Relaxed surfaces of BaMgSbBr (P4/nmm)

Miller indices refer to the conventional cell with roughly a = 4.9 Å, c = 10.0 Å. A slab's termination, or an adsorbate's site, needn't be the most stable one. Unless it was free, the lattice is the bulk crystal's, which may come from another functional.

A (001) slab (2 Ba, 2 Br, 2 Mg and 2 Sb atoms), relaxed in r2SCAN:
8
Lattice="4.9231 0 0 0 4.9231 0 0 0 26.5414" pbc="T T F"
Br 3.692 1.231 8.106
Ba 1.231 1.231 9.975
Sb 3.692 3.692 11.682
Mg 3.692 1.231 13.265
Mg 1.231 3.692 13.277
Sb 1.231 1.231 14.859
Ba 3.692 3.692 16.566
Br 1.231 3.692 18.436

A (001) slab (2 Ba, 2 Br, 2 Mg and 2 Sb atoms), relaxed in r2SCAN with the first 2 atoms held:
8
Lattice="4.9231 0 0 0 4.9231 0 0 0 24.8363" pbc="T T F"
Sb 1.231 1.231 11.09
Ba 3.692 3.692 12.795
Sb 3.692 3.692 8.068
Mg 3.692 1.231 9.399
Mg 1.231 3.692 9.399
Br 3.692 1.231 15.095
Br 1.231 3.692 15.095
Ba 1.231 1.231 16.992

A (102) slab (6 Ba, 6 Br, 6 Mg and 6 Sb atoms), relaxed in r2SCAN:
24
Lattice="4.9231 0 0 0 14.5714 0 0 0 24.8728" pbc="T T F"
Br 1.231 4.862 7.29
Mg 1.231 11.877 8.272
Ba 1.231 1.47 8.447
Sb 1.231 9.145 8.832
Ba 3.692 6.343 8.947
Sb 3.692 13.204 8.945
Br 3.692 3.157 9.48
Mg 3.692 10.329 9.855
Br 1.231 1.444 11.526
Mg 1.231 8.742 11.667
Sb 1.231 5.863 12.069
Ba 1.231 12.721 12.071
Ba 3.692 3.115 12.801
Sb 3.692 9.973 12.803
Mg 3.692 7.094 13.206
Br 3.692 14.392 13.347
Mg 1.231 5.507 15.018
Br 1.231 12.679 15.393
Sb 1.231 2.632 15.928
Ba 1.231 9.493 15.926
Sb 3.692 6.691 16.041
Ba 3.692 14.366 16.425
Mg 3.692 3.959 16.601
Br 3.692 10.974 17.582

A (103) slab (8 Ba, 8 Br, 8 Mg and 8 Sb atoms), relaxed in r2SCAN:
32
Lattice="4.9231 0 0 0 18.2623 0 0 0 25.9348" pbc="T T F"
Br 3.692 7.029 7.197
Br 1.231 3.974 8.339
Mg 1.231 15.066 8.277
Sb 1.231 12.288 8.391
Ba 3.692 9.738 8.538
Ba 1.231 0.803 9.167
Sb 3.692 16.217 9.183
Mg 3.692 13.3 9.6
Ba 3.692 5.461 9.91
Br 3.692 2.285 10.551
Sb 1.231 8.389 10.919
Mg 1.231 11.321 11.143
Br 1.231 0.142 12.192
Ba 1.231 15.087 12.197
Mg 3.692 9.333 12.376
Sb 3.692 12.236 12.375
Sb 1.231 4.381 13.56
Mg 1.231 7.284 13.558
Ba 3.692 1.53 13.738
Br 3.692 16.476 13.742
Mg 3.692 5.296 14.792
Sb 3.692 8.228 15.016
Br 1.231 14.332 15.384
Ba 1.231 11.156 16.025
Mg 1.231 3.317 16.335
Sb 1.231 0.4 16.752
Ba 3.692 15.814 16.767
Ba 1.231 6.879 17.396
Sb 3.692 4.329 17.544
Br 3.692 12.643 17.596
Mg 3.692 1.551 17.658
Br 1.231 9.588 18.738
